Relaxed surfaces of CuAlTe2 (I-42d)

Miller indices refer to the conventional cell with roughly a = 6.0 Å, c = 11.9 Å. A slab's termination, or an adsorbate's site, needn't be the most stable one. Unless it was free, the lattice is the bulk crystal's, which may come from another functional.

A (213) slab (10 Al, 10 Cu and 20 Te atoms), relaxed in r2SCAN+rVV10 with the first 16 atoms held:
40
Lattice="7.3369 0 0 2.4693 13.2315 0 0 0 25.1743" pbc="T T F"
Te 2.429 0.256 10.557
Al 6.138 11.178 10.795
Te 6.098 2.235 11.094
Cu 0 0 11.353
Te 2.474 4.306 11.591
Cu 3.668 2.054 11.91
Te 6.142 6.434 12.169
Al 7.337 4.108 12.468
Te 2.429 8.472 12.787
Al 3.668 6.162 13.026
Te 6.098 10.451 13.325
Cu 7.337 8.215 13.583
Te 2.474 12.521 13.822
Cu 3.668 10.269 14.141
Te 3.673 1.418 14.399
Al 7.337 12.323 14.699
Te 4.866 1.468 7.096
Te 1.199 3.292 7.413
Te 4.957 5.384 8.315
Cu 8.144 12.834 8.389
Al 6.227 3.197 8.586
Te 1.357 7.112 8.738
Al 3.03 2.188 8.805
Cu 2.592 4.764 9.041
Te 5.042 9.362 9.299
Cu 6.303 7.095 9.647
Al 2.593 8.876 10.051
Te 8.68 11.269 10.141
Te 7.546 3.388 15.028
Cu 5.076 3.317 15.142
Al 5.368 7.748 15.203
Al 1.311 0.957 15.538
Cu 1.446 5.498 15.545
Te 3.949 5.502 15.567
Al 9.03 9.805 15.844
Te 7.704 7.57 16.351
Te 4.113 9.473 16.741
Cu 5.226 11.705 17.11
Te 7.753 11.673 17.153
Te 1.532 0.467 17.959

A (215) slab (12 Al, 12 Cu and 24 Te atoms), relaxed in r2SCAN+rVV10 with the first 18 atoms held:
48
Lattice="11.2382 0 0 -3.1778 10.7796 0 0 0 24.7287" pbc="T T F"
Cu 7.231 8.038 10.449
Te 0.78 3.649 10.705
Cu 9.626 4.567 10.896
Te 3.233 0.164 11.103
Al 0.783 1.095 11.343
Te 2.421 7.403 11.534
Al 0 8.403 11.79
Te 4.758 3.945 12.029
Cu 2.395 4.932 12.236
Te 7.182 0.543 12.492
Cu 4.79 1.46 12.683
Te 6.457 7.838 12.89
Al 4.007 8.769 13.13
Te 8.823 4.296 13.321
Al 6.402 5.297 13.577
Te -0.079 0.838 13.817
Cu 8.797 1.826 14.024
Te -0.832 8.216 14.28
Te -0.656 9.961 6.591
Te 1.585 6.382 7.213
Te 4.063 2.836 8.066
Cu -2.508 10.386 8.061
Al -0.031 8.128 8.237
Te 3.234 9.972 8.343
Cu 0.785 10.73 8.605
Te 5.704 6.698 8.848
Al 2.502 4.692 8.95
Cu 3.222 7.329 9.035
Te 8.17 3.249 9.204
Al 5.77 4.214 9.482
Al 7.809 0.746 9.811
Te 7.136 10.53 9.88
Te -1.578 7.11 10.156
Al 1.967 2.313 14.405
Te 1.602 4.793 14.725
Cu 7.805 9.04 14.754
Al 6.374 2.387 14.95
Cu 1.155 9.483 15.092
Al -0.976 5.658 15.161
Te 4.051 1.159 15.412
Cu 3.724 5.877 15.441
Te 3.344 8.372 15.655
Te 5.885 4.831 16.086
Al 5.547 9.751 16.177
Te 8.226 1.482 16.579
Cu 7.835 6.349 16.831
Te 7.578 8.812 17.296
Te -1.274 5.311 17.591

A (111) slab (12 Al, 12 Cu and 24 Te atoms), relaxed in r2SCAN+rVV10 with the first 19 atoms held:
48
Lattice="8.5128 0 0 -4.2564 12.6873 0 0 0 25.8244" pbc="T T F"
Cu 2.128 2.101 10.675
Al 6.385 2.101 10.675
Te 2.09 9.865 11.14
Te -2.09 9.839 11.213
Cu 0 11.259 11.677
Al 4.256 11.259 11.677
Te 4.295 6.336 12.142
Te -0.039 6.31 12.215
Cu -2.128 7.731 12.68
Al 2.128 7.731 12.68
Te 2.09 2.807 13.145
Te 6.423 2.781 13.217
Cu 0 4.202 13.682
Al 4.256 4.202 13.682
Te 0.039 11.966 14.147
Te 4.218 11.94 14.22
Al 2.128 0.673 14.685
Cu 6.385 0.673 14.685
Te -2.167 8.437 15.149
Te 2.307 11.247 6.816
Te -2.016 11.112 7.177
Te 4.025 7.705 8.092
Cu 4.305 11.952 8.127
Te -0.047 7.717 8.187
Al 0.295 11.597 8.269
Cu 1.987 9.358 8.546
Al -2.333 8.96 8.659
Te 6.288 4.187 9.136
Te 2.161 4.14 9.17
Al 0.023 5.497 9.544
Cu 4.174 5.682 9.598
Te 0.056 0.701 10.192
Te 4.238 0.674 10.234
Al -1.781 5.923 14.632
Te 2.227 8.464 15.201
Al -0.012 9.796 15.664
Cu 2.347 6.012 15.804
Al 0.155 2.483 15.875
Cu 4.221 9.995 15.929
Te 4.602 4.934 16.144
Cu 4.577 2.382 16.34
Te 0.101 5.064 16.368
Te 2.338 1.513 17.176
Te 6.688 1.428 17.31
Al 2.621 11.503 17.475
Cu -1.935 11.748 17.772
Te 0.281 10.507 18.148
Te 4.635 10.309 18.437

A (111) slab (12 Al, 12 Cu and 24 Te atoms), relaxed in r2SCAN+rVV10 with the first 19 atoms held:
48
Lattice="8.5128 0 0 -4.2564 12.6873 0 0 0 25.8244" pbc="T T F"
Cu 2.128 2.101 10.675
Al 6.385 2.101 10.675
Te 2.09 9.865 11.14
Te -2.09 9.839 11.213
Cu 0 11.259 11.677
Al 4.256 11.259 11.677
Te 4.295 6.336 12.142
Te -0.039 6.31 12.215
Cu -2.128 7.731 12.68
Al 2.128 7.731 12.68
Te 2.09 2.807 13.145
Te 6.423 2.781 13.217
Cu 0 4.202 13.682
Al 4.256 4.202 13.682
Te 0.039 11.966 14.147
Te 4.218 11.94 14.22
Al 2.128 0.673 14.685
Cu 6.385 0.673 14.685
Te -2.167 8.437 15.149
Te 2.309 11.23 6.826
Te -2.024 11.11 7.178
Te 4.02 7.697 8.108
Cu 4.298 11.949 8.133
Te -0.042 7.713 8.189
Al 0.288 11.597 8.262
Cu 1.991 9.34 8.557
Al -2.33 8.947 8.653
Te 6.286 4.189 9.137
Te 2.161 4.133 9.154
Al 0.025 5.486 9.54
Cu 4.164 5.661 9.612
Te 0.056 0.704 10.194
Te 4.236 0.674 10.231
Al -1.803 5.921 14.621
Te 2.23 8.46 15.204
Al -0.01 9.792 15.663
Cu 2.306 6.003 15.8
Al 0.104 2.461 15.862
Cu 4.223 9.996 15.929
Te 4.568 4.942 16.152
Cu 4.519 2.406 16.41
Te 0.064 5.046 16.36
Te 2.284 1.497 17.186
Te 6.642 1.42 17.316
Al 2.589 11.497 17.499
Cu -1.972 11.729 17.768
Te 0.246 10.498 18.157
Te 4.602 10.293 18.443
